Relaxed structures: Fm-3m CaO(100) on P3121 AlAsO4(01-12)

6 cells of CaO(100) on 1 of AlAsO4(01-12), with [001] along [2-1-10]; the film is strained by +3.5% and −1.8% in the plane and −0.1% along its normal. The learned potential PET-MAD placed the film on the substrate, for up to three pairs of terminations. DFT then relaxed up to 6 Å on each side of the interface, with the rest of the substrate held and the rest of the film rigid, and the same atoms of each slab alone.

The interface (18 Al, 18 As, 48 Ca and 120 O atoms), relaxed in r2SCAN+rVV10:
204
Lattice="4.9585 0 0 0 14.1191 0 0 0 51.2" pbc="T T F"
O 3.459 9.316 6.813
O 2.095 3.025 7.279
O 4.76 0.698 7.718
O 4.281 5.431 7.707
O 1.508 7.55 7.731
As 3.171 4.163 8.114
As 2.613 8.801 8.086
Al 0.727 2.214 8.197
O 2.534 13.107 8.263
Al 0.78 6.212 8.57
O 0.008 12.183 8.575
As 4.095 13.603 8.671
O 4.285 3.105 8.815
O 1.782 10.094 8.904
O 1.953 4.907 8.977
Al 1.63 11.778 8.996
O 3.569 8.296 9.436
O 1.459 1.613 9.666
O 0.967 6.855 10.221
O 3.972 13.967 10.326
Al 3.614 8.933 11.049
O 1.796 12.07 10.965
O 4.242 5.036 11.134
As 1.125 1.987 11.264
O 4.547 10.475 11.373
O 1.927 3.401 11.642
As 0.222 6.349 11.61
Al 2.819 13.523 11.562
O 4.486 2.2 11.703
O 2.071 9.417 11.762
Al 3.6 3.691 12
As 1.114 10.758 11.991
O 1.722 0.654 12.082
O 4.238 7.649 12.066
O 1.236 5.972 12.904
O 3.72 13.052 12.977
O 1.241 11.162 13.622
O 3.716 4.123 13.696
O 1.759 2.447 14.533
O 4.201 9.442 14.518
Al 1.12 6.404 14.6
As 3.593 13.457 14.609
O 4.437 0.767 14.905
O 2.001 7.886 14.927
As 2.731 3.742 15.004
Al 0.239 10.801 15.004
O 4.437 6.716 15.104
O 2.001 13.716 15.082
Al 1.12 1.079 15.408
As 3.593 8.146 15.399
O 1.759 5.036 15.475
O 4.201 12.161 15.49
O 3.716 3.36 16.312
O 1.241 10.44 16.386
O 3.72 8.55 17.031
O 1.236 1.511 17.104
O 1.722 6.83 17.926
O 4.238 13.954 17.942
Al 3.6 3.792 18.008
As 1.114 10.845 18.018
O 4.48 5.274 18.335
O 1.958 12.274 18.313
As 0.252 1.13 18.413
Al 2.718 8.189 18.413
O 1.958 4.104 18.512
O 4.48 11.104 18.49
As 1.114 5.533 18.807
Al 3.6 12.586 18.817
O 4.238 2.424 18.883
O 1.722 9.549 18.899
O 1.236 0.748 19.721
O 3.72 7.828 19.794
O 1.241 5.938 20.439
O 3.716 13.018 20.513
O 1.776 11.388 21.148
O 4.211 4.198 21.348
Al 1.14 1.19 21.421
As 3.562 8.213 21.408
O 4.386 9.653 21.639
O 2.046 2.635 21.832
Al 0.226 5.574 21.821
As 2.713 12.631 21.805
O 1.971 8.491 21.85
O 4.477 1.505 21.992
Al 1.097 10.012 21.959
As 3.632 2.931 22.29
O 4.156 6.928 22.299
O 1.743 13.914 22.283
O 1.261 5.246 23.195
O 3.61 12.202 23.154
O 1.158 10.617 23.577
O 3.781 3.431 23.872
O 4.671 8.521 24.722
As 1.222 5.431 24.851
Al 3.559 12.441 24.907
As 0.662 9.902 24.995
O 2.5 1.302 25.293
O 2.055 6.843 25.263
O 4.596 5.779 25.404
Al 3.437 2.775 25.516
O 4.601 13.697 25.491
O 1.985 4.151 25.621
Al 3.683 7.386 25.582
O 4.508 11.038 25.648
O 2.007 12.994 25.57
As 1.071 0.483 25.743
O 0.119 1.984 25.694
O 2.059 9.49 25.785
O 3.465 2.999 27.405
O 3.645 7.612 27.351
Ca 3.521 0.38 27.508
O 1.115 0.476 27.538
Ca 1.013 3.11 27.553
Ca 1.102 7.699 27.62
Ca 0.949 12.116 27.59
Ca 3.493 5.28 27.684
Ca 3.455 10.059 27.663
O 1.016 5.372 27.904
O 3.47 12.301 27.902
O 0.788 9.918 27.991
Ca 1.028 0.538 30.033
O 3.513 0.606 29.978
O 1.018 2.885 29.982
Ca 3.498 2.901 30.021
O 3.503 5.266 30.041
Ca 1.025 5.289 30.092
O 1.059 7.617 30.076
Ca 3.525 7.644 30.096
O 3.438 9.928 30.114
Ca 1.002 9.983 30.136
Ca 3.485 12.317 30.092
O 1.004 12.368 30.094
O 1.018 0.562 32.45
Ca 3.498 0.562 32.45
Ca 1.018 2.915 32.45
O 3.498 2.915 32.45
O 1.018 5.269 32.45
Ca 3.498 5.269 32.45
Ca 1.018 7.622 32.45
O 3.498 7.622 32.45
O 1.018 9.975 32.45
Ca 3.498 9.975 32.45
Ca 1.018 12.328 32.45
O 3.498 12.328 32.45
Ca 1.018 0.562 34.844
O 3.498 0.562 34.844
O 1.018 2.915 34.844
Ca 3.498 2.915 34.844
Ca 1.018 5.269 34.844
O 3.498 5.269 34.844
O 1.018 7.622 34.844
Ca 3.498 7.622 34.844
Ca 1.018 9.975 34.844
O 3.498 9.975 34.844
O 1.018 12.328 34.844
Ca 3.498 12.328 34.844
O 1.018 0.562 37.239
Ca 3.498 0.562 37.239
Ca 1.018 2.915 37.239
O 3.498 2.915 37.239
O 1.018 5.269 37.239
Ca 3.498 5.269 37.239
Ca 1.018 7.622 37.239
O 3.498 7.622 37.239
O 1.018 9.975 37.239
Ca 3.498 9.975 37.239
Ca 1.018 12.328 37.239
O 3.498 12.328 37.239
Ca 1.018 0.562 39.633
O 3.498 0.562 39.633
O 1.018 2.915 39.633
Ca 3.498 2.915 39.633
Ca 1.018 5.269 39.633
O 3.498 5.269 39.633
O 1.018 7.622 39.633
Ca 3.498 7.622 39.633
Ca 1.018 9.975 39.633
O 3.498 9.975 39.633
O 1.018 12.328 39.633
Ca 3.498 12.328 39.633
O 1.015 0.562 42.009
Ca 3.502 0.561 42.018
Ca 1.022 2.914 42.018
O 3.494 2.915 42.009
O 1.015 5.268 42.009
Ca 3.502 5.268 42.018
Ca 1.022 7.621 42.018
O 3.494 7.621 42.009
O 1.015 9.975 42.009
Ca 3.502 9.974 42.018
Ca 1.022 12.327 42.018
O 3.494 12.328 42.009
O 3.497 0.559 44.344
O 1.018 2.913 44.344
O 3.497 5.266 44.344
O 1.018 7.619 44.344
O 3.497 9.972 44.344
O 1.018 12.325 44.344
Ca 1.02 0.56 44.373
Ca 3.499 2.913 44.373
Ca 1.02 5.266 44.373
Ca 3.499 7.619 44.373
Ca 1.02 9.972 44.373
Ca 3.499 12.326 44.373

The strained slab of Fm-3m CaO(100) alone (48 Ca and 48 O atoms), relaxed in r2SCAN+rVV10:
96
Lattice="4.9585 0 0 0 14.1191 0 0 0 30.24" pbc="T T F"
O 1.012 0.564 6.818
Ca 3.493 0.564 6.798
Ca 1.014 2.917 6.798
O 3.492 2.917 6.818
O 1.012 5.27 6.818
Ca 3.493 5.27 6.798
Ca 1.014 7.624 6.798
O 3.492 7.623 6.818
O 1.012 9.977 6.818
Ca 3.493 9.977 6.798
Ca 1.014 12.33 6.798
O 3.492 12.33 6.818
Ca 1.013 0.564 9.149
O 3.492 0.564 9.139
O 1.013 2.917 9.139
Ca 3.492 2.917 9.149
Ca 1.013 5.271 9.149
O 3.492 5.271 9.139
O 1.013 7.624 9.139
Ca 3.492 7.624 9.149
Ca 1.013 9.977 9.149
O 3.492 9.977 9.139
O 1.013 12.33 9.139
Ca 3.492 12.33 9.149
O 1.013 0.565 11.529
Ca 3.492 0.565 11.529
Ca 1.013 2.918 11.529
O 3.492 2.918 11.529
O 1.013 5.271 11.529
Ca 3.492 5.271 11.529
Ca 1.013 7.624 11.529
O 3.492 7.624 11.529
O 1.013 9.978 11.529
Ca 3.492 9.978 11.529
Ca 1.013 12.331 11.529
O 3.492 12.331 11.529
Ca 1.013 0.565 13.923
O 3.492 0.565 13.923
O 1.013 2.918 13.923
Ca 3.492 2.918 13.923
Ca 1.013 5.271 13.923
O 3.492 5.271 13.923
O 1.013 7.624 13.923
Ca 3.492 7.624 13.923
Ca 1.013 9.978 13.923
O 3.492 9.978 13.923
O 1.013 12.331 13.923
Ca 3.492 12.331 13.923
O 1.013 0.565 16.318
Ca 3.492 0.565 16.318
Ca 1.013 2.918 16.318
O 3.492 2.918 16.318
O 1.013 5.271 16.318
Ca 3.492 5.271 16.318
Ca 1.013 7.624 16.318
O 3.492 7.624 16.318
O 1.013 9.978 16.318
Ca 3.492 9.978 16.318
Ca 1.013 12.331 16.318
O 3.492 12.331 16.318
Ca 1.013 0.565 18.712
O 3.492 0.565 18.712
O 1.013 2.918 18.712
Ca 3.492 2.918 18.712
Ca 1.013 5.271 18.712
O 3.492 5.271 18.712
O 1.013 7.624 18.712
Ca 3.492 7.624 18.712
Ca 1.013 9.978 18.712
O 3.492 9.978 18.712
O 1.013 12.331 18.712
Ca 3.492 12.331 18.712
O 1.01 0.564 21.088
Ca 3.496 0.564 21.096
Ca 1.017 2.917 21.096
O 3.489 2.918 21.088
O 1.01 5.271 21.088
Ca 3.496 5.27 21.096
Ca 1.017 7.623 21.096
O 3.489 7.624 21.088
O 1.01 9.977 21.088
Ca 3.496 9.976 21.096
Ca 1.017 12.33 21.096
O 3.489 12.33 21.088
O 3.491 0.562 23.423
O 1.012 2.915 23.423
O 3.491 5.268 23.423
O 1.012 7.622 23.423
O 3.491 9.975 23.423
O 1.012 12.328 23.423
Ca 1.014 0.562 23.452
Ca 3.494 2.915 23.452
Ca 1.014 5.269 23.452
Ca 3.494 7.622 23.452
Ca 1.014 9.975 23.452
Ca 3.494 12.328 23.452
